Relaxed point defects in ScZr3C3 (C2/m)

Each is one defect in a periodic cell, named by the atoms that it adds and removes. Nearby atoms may have rearranged, and its site needn't be the most stable one. Unless it was free, the lattice is the bulk crystal's, which may come from another functional.

O in place of one C atom (C53OSc18Zr54, net moment 2.2 μB), relaxed in r2SCAN+rVV10:
126
Lattice="-8.6488 -5.0071 -0.0166 -8.6488 5.0071 -0.0166 -15.4163 0 -21.7691" pbc="T T T"
Sc -26.061 -1.579 -20.364
Sc -20.276 -1.586 -20.364
Sc -26.061 1.579 -20.364
Sc -20.276 1.586 -20.364
Sc -23.138 -3.43 -20.343
Sc -28.782 0 -20.33
Sc -22.999 0 -20.291
Sc -17.274 0 -20.293
Sc -23.138 3.43 -20.343
C -25.015 -3.343 -19.098
C -22.153 -1.691 -19.066
C -25.013 0 -19.063
C -19.242 0 -19.055
C -13.508 0 -19.07
C -22.153 1.691 -19.066
C -25.015 3.343 -19.098
C -19.268 -3.331 -19.045
C -19.268 3.331 -19.045
Zr -21.233 -3.253 -17.763
Zr -24.114 -1.756 -17.778
Zr -18.354 -1.755 -17.76
Zr -24.114 1.756 -17.778
Zr -18.354 1.755 -17.76
Zr -21.233 3.253 -17.763
Zr -26.858 0 -17.732
Zr -21.09 0 -17.725
Zr -15.334 0 -17.714
C -25.987 -1.669 -16.372
C -20.222 -1.664 -16.361
C -25.987 1.669 -16.372
C -20.222 1.664 -16.361
C -14.456 -1.665 -16.345
C -14.456 1.665 -16.345
Zr -22.104 -1.745 -14.951
Zr -25.102 0 -14.993
Zr -19.338 0 -14.981
Zr -13.572 0 -14.971
Zr -22.104 1.745 -14.951
Zr -19.22 -3.264 -14.942
Zr -16.337 -1.742 -14.939
Zr -16.337 1.742 -14.939
Zr -19.22 3.264 -14.942
C -15.422 -3.336 -13.6
C -18.306 -1.671 -13.606
C -12.54 -1.67 -13.595
C -21.162 0 -13.608
C -15.398 0 -13.596
C -9.63 0 -13.586
C -18.306 1.671 -13.606
C -12.54 1.67 -13.595
C -15.422 3.336 -13.6
Zr -23.175 0 -12.381
Zr -17.41 0 -12.37
Zr -11.644 0 -12.358
Zr -17.302 -3.406 -12.318
Zr -20.185 -1.601 -12.322
Zr -14.419 -1.601 -12.311
Zr -20.185 1.601 -12.322
Zr -14.419 1.601 -12.311
Zr -17.302 3.406 -12.318
C -19.24 0 -10.907
C -13.473 0 -10.895
C -7.708 0 -10.885
Zr -15.412 -3.406 -9.485
Zr -18.295 -1.601 -9.492
Zr -12.529 -1.601 -9.48
Zr -18.295 1.601 -9.492
Zr -12.529 1.601 -9.48
Zr -15.412 3.406 -9.485
Zr -21.07 0 -9.444
Zr -15.304 0 -9.432
Zr -9.539 0 -9.421
C -17.292 -3.336 -8.202
C -20.174 -1.67 -8.207
C -14.408 -1.671 -8.196
C -23.084 0 -8.216
C -17.316 0 -8.206
C -11.552 0 -8.194
C -20.174 1.67 -8.207
C -14.408 1.671 -8.196
C -17.292 3.336 -8.202
Zr -13.494 -3.264 -6.861
Zr -16.377 -1.742 -6.864
Zr -10.61 -1.745 -6.852
Zr -16.377 1.742 -6.864
Zr -10.61 1.745 -6.852
Zr -13.494 3.264 -6.861
Zr -19.142 0 -6.831
Zr -13.375 0 -6.821
Zr -7.612 0 -6.809
C -18.258 -1.665 -5.457
C -18.258 1.665 -5.457
C -12.492 -1.664 -5.441
C -6.727 -1.669 -5.43
C -12.492 1.664 -5.441
C -6.727 1.669 -5.43
Zr -17.38 0 -4.088
Zr -11.623 0 -4.078
Zr -5.856 0 -4.07
Zr -11.481 -3.253 -4.039
Zr -14.36 -1.755 -4.043
Zr -8.6 -1.756 -4.024
Zr -14.36 1.755 -4.043
Zr -8.6 1.756 -4.024
Zr -11.481 3.253 -4.039
C -13.446 -3.331 -2.758
C -13.446 3.331 -2.758
C -7.698 -3.343 -2.705
C -10.561 -1.691 -2.736
C -19.206 0 -2.732
C -13.472 0 -2.747
C -7.701 0 -2.739
C -10.561 1.691 -2.736
C -7.698 3.343 -2.705
Sc -9.576 -3.43 -1.46
Sc -15.44 0 -1.509
Sc -9.715 0 -1.511
Sc -3.931 0 -1.472
Sc -9.576 3.43 -1.46
Sc -12.438 -1.586 -1.438
Sc -6.653 -1.579 -1.439
Sc -12.438 1.586 -1.438
Sc -6.653 1.579 -1.439
C -11.505 0 -0.021
C -5.793 0 -0.013
O 0 0 0
